Relaxed structures from a DFT study of the antiphase boundary on (3 1 0) with displacement vector 1/2[1 -1 1] in CsCl-type RhAl

They can include metastable forms and reference structures, such as a clean host or a free molecule. Learned potentials proposed many of the starting structures, and made any amorphous part.

The faulted cell (38 Al and 38 Rh atoms), relaxed in r2SCAN:
76
Lattice="2.9785 0 0 0 9.419 -0.0021 0.0004 3.7598 36.3027" pbc="T T T"
Rh 0 0 0
Al 1.489 4.71 0
Al 1.489 7.539 0.939
Rh 0 2.819 0.953
Al 1.489 0.938 1.9
Rh 0 5.644 1.865
Al 1.489 3.755 2.842
Rh 0 8.482 2.81
Al 1.489 6.571 3.741
Rh 0 1.869 3.808
Rh 0 4.698 4.687
Al 1.489 9.426 4.751
Rh 0 7.521 5.558
Al 1.489 2.805 5.712
Al 1.489 5.632 6.627
Rh 0 0.857 6.754
Rh 0 3.764 7.496
Al 1.489 8.344 7.465
Rh 0 6.618 8.367
Al 1.489 2.02 8.519
Al 0 9.274 9.633
Rh 1.49 4.678 9.785
Al 0 2.951 10.686
Rh 1.489 7.53 10.657
Rh 1.489 10.438 11.397
Al 0 5.663 11.526
Al 0 8.489 12.44
Rh 1.489 3.773 12.594
Al 0 1.869 13.4
Rh 1.489 6.597 13.465
Rh 1.489 9.425 14.344
Al 0 4.724 14.411
Rh 1.49 2.813 15.341
Al 0 7.54 15.31
Rh 1.49 5.651 16.287
Al 0 10.356 16.252
Al 0 3.756 17.213
Rh 1.49 8.476 17.199
Rh 1.49 11.295 18.15
Al 0 6.585 18.152
Rh 1.49 4.695 19.105
Al 0 9.415 19.091
Rh 1.49 7.52 20.017
Al 0 2.815 20.052
Al 0 5.631 20.993
Rh 1.49 10.358 20.962
Al 0 8.447 21.893
Rh 1.49 3.745 21.96
Rh 1.49 6.574 22.839
Al 0 11.302 22.903
Rh 1.49 9.397 23.71
Al 0 4.682 23.864
Al 0.001 7.508 24.778
Rh 1.49 2.733 24.907
Rh 1.49 5.641 25.647
Al 0.001 10.22 25.618
Rh 1.49 8.493 26.519
Al 0.001 3.897 26.671
Al 1.49 11.151 27.784
Rh 0.001 6.553 27.936
Al 1.49 4.827 28.838
Rh 0.001 9.407 28.808
Rh 0.001 12.314 29.549
Al 1.49 7.539 29.677
Al 1.49 10.365 30.591
Rh 0.001 5.65 30.746
Al 1.49 3.745 31.552
Rh 0.001 8.473 31.616
Rh 0.001 11.302 32.495
Al 1.49 6.6 32.562
Rh 0.001 4.689 33.493
Al 1.49 9.416 33.462
Rh 0.001 7.527 34.438
Al 1.49 12.232 34.403
Al 1.49 5.632 35.365
Rh 0.001 10.352 35.35
